Relaxed point defects in Sc4AgIn3 (Im-3m)

Each is one defect in a periodic cell, named by the atoms that it adds and removes. Nearby atoms may have rearranged, and its site needn't be the most stable one. Unless it was free, the lattice is the bulk crystal's, which may come from another functional.

One Sc vacancy (Ag6In18Sc23, net moment 1.7 μB), relaxed in r2SCAN:
47
Lattice="-6.9853 -6.9853 0 0 6.9853 7.1541 -13.9707 -6.9853 -14.3082" pbc="T T T"
In -17.555 -10.602 -14.161
Ag -20.78 -13.815 -14.098
Sc -15.717 -8.732 -12.52
Ag -17.64 -10.633 -10.941
In -13.879 -6.861 -10.879
In -20.828 -10.59 -10.838
Sc -15.768 -8.682 -8.994
Sc -19.21 -8.732 -8.943
Sc -15.717 -5.239 -8.943
Sc -12.223 -5.239 -8.892
In -14.012 -10.437 -7.205
Ag -13.956 -7.037 -7.151
In -10.448 -3.481 -7.159
In -13.951 -3.509 -7.136
In -17.591 -6.874 -7.047
Sc -12.224 -8.732 -5.366
Sc -15.641 -5.251 -5.362
Sc -8.732 -5.239 -5.366
Sc -8.783 -1.695 -5.358
Sc -12.185 -5.265 -5.334
Sc -12.209 -1.812 -5.347
In -10.598 0.148 -3.712
In -7.008 -3.466 -3.579
In -10.437 -7.026 -3.526
Ag -10.421 -3.556 -3.505
In -13.973 -3.484 -3.546
In -6.968 -0.035 -3.543
Sc -12.221 -1.679 -1.863
Sc -8.795 1.752 -1.854
Sc -12.224 -5.239 -1.789
Sc -8.732 -1.746 -1.789
Sc -8.668 -5.245 -1.723
Sc -5.242 -1.814 -1.714
Ag -7.042 0.063 -0.072
In -10.495 -3.458 -0.035
In -10.455 -0.026 0.002
In -3.49 -0.009 -0.031
In -6.865 -3.64 0.135
Sc -8.681 -1.797 1.781
Sc -5.254 -1.681 1.77
Sc -5.278 1.772 1.757
Sc -1.823 1.759 1.785
In -7.016 -0.011 3.581
In -3.513 0.017 3.559
Ag -3.508 3.544 3.574
Sc -5.24 1.747 5.315
Sc -1.695 5.189 5.417

One Ag vacancy (Ag5In18Sc24), relaxed in r2SCAN:
47
Lattice="-6.9853 -6.9853 0 0 6.9853 7.1541 -13.9707 -6.9853 -14.3082" pbc="T T T"
Sc -19.237 -12.248 -12.552
Sc -15.693 -8.705 -12.552
In -13.97 -6.986 -10.765
Ag -17.483 -10.458 -10.737
Sc -19.237 -8.704 -8.907
Sc -15.716 -8.733 -8.945
Sc -15.709 -5.247 -8.937
Sc -12.223 -5.24 -8.945
In -17.476 -6.986 -7.152
In -10.477 -6.985 -7.154
In -13.97 -3.48 -7.152
In -10.481 -3.49 -7.154
In -6.985 -3.493 -7.154
Ag -13.964 -6.992 -7.113
Sc -12.222 -8.735 -5.36
Sc -15.724 -5.232 -5.355
Sc -12.221 -5.243 -5.364
Sc -8.725 -5.246 -5.371
Sc -12.245 -1.725 -5.396
Sc -8.728 -1.749 -5.364
In -10.466 -6.983 -3.567
In -13.967 -3.481 -3.587
Ag -10.48 -3.491 -3.577
In -6.988 -3.505 -3.567
In -10.49 -0.004 -3.587
In -6.985 0 -3.577
Sc -8.711 -5.26 -1.759
Sc -12.227 -5.237 -1.79
Sc -5.232 -1.753 -1.798
Sc -12.231 -1.739 -1.782
Sc -8.734 -1.744 -1.79
Sc -8.735 1.749 -1.796
In -10.474 -3.496 0
In -6.986 -3.507 -0.002
In -3.492 -3.493 0
Ag -6.995 0.009 -0.041
In -3.478 0 -0.002
Sc -8.732 -1.746 1.791
Sc -5.248 -1.738 1.782
Sc -5.239 1.747 1.791
Sc -1.719 1.719 1.754
In -6.986 0 3.611
In -3.493 -0.001 3.577
Ag -3.475 3.475 3.584
In 0.001 3.493 3.577
Sc -5.262 1.718 5.398
Sc -1.718 5.262 5.398

One In vacancy (Ag6In17Sc24), relaxed in r2SCAN:
47
Lattice="-6.9853 -6.9853 0 0 6.9853 7.1541 -13.9707 -6.9853 -14.3082" pbc="T T T"
Sc -19.248 -12.176 -12.455
Sc -15.7 -8.742 -12.514
Ag -17.392 -10.501 -10.733
In -13.97 -6.951 -10.717
Sc -19.26 -8.801 -9.028
Sc -15.69 -5.165 -9.023
Sc -12.255 -5.174 -9.022
Sc -15.731 -8.716 -8.926
In -17.503 -6.965 -7.185
In -10.478 -6.986 -7.154
Ag -13.962 -6.934 -7.219
In -13.972 -3.497 -7.213
In -10.501 -3.49 -7.158
In -6.985 -3.492 -7.154
Sc -12.227 -8.707 -5.393
Sc -15.719 -5.258 -5.391
Sc -12.238 -5.226 -5.365
Sc -8.734 -5.231 -5.365
Sc -12.238 -1.752 -5.362
Sc -8.735 -1.73 -5.389
In -10.474 -6.976 -3.581
Ag -10.478 -3.494 -3.577
In -6.957 -3.469 -3.611
In -10.481 -0.009 -3.574
In -6.985 0 -3.577
In -14 -3.517 -3.543
Sc -12.221 -5.256 -1.765
Sc -8.717 -5.233 -1.792
Sc -12.221 -1.755 -1.79
Sc -8.718 -1.76 -1.79
Sc -5.237 -1.728 -1.765
Sc -8.728 1.721 -1.76
In -10.455 -3.495 0.004
In -3.493 -3.493 0
In -3.453 -0.021 0.03
In -6.984 -3.488 0.059
Ag -6.993 -0.054 0.066
Sc -5.225 1.73 1.771
Sc -8.701 -1.812 1.868
Sc -5.265 -1.821 1.869
Sc -1.696 1.815 1.873
In -6.986 -0.035 3.562
In -3.493 0 3.577
Ag -3.563 3.514 3.579
Sc -1.708 5.19 5.3
Sc -5.256 1.757 5.36
Ag 0.001 6.984 7.154
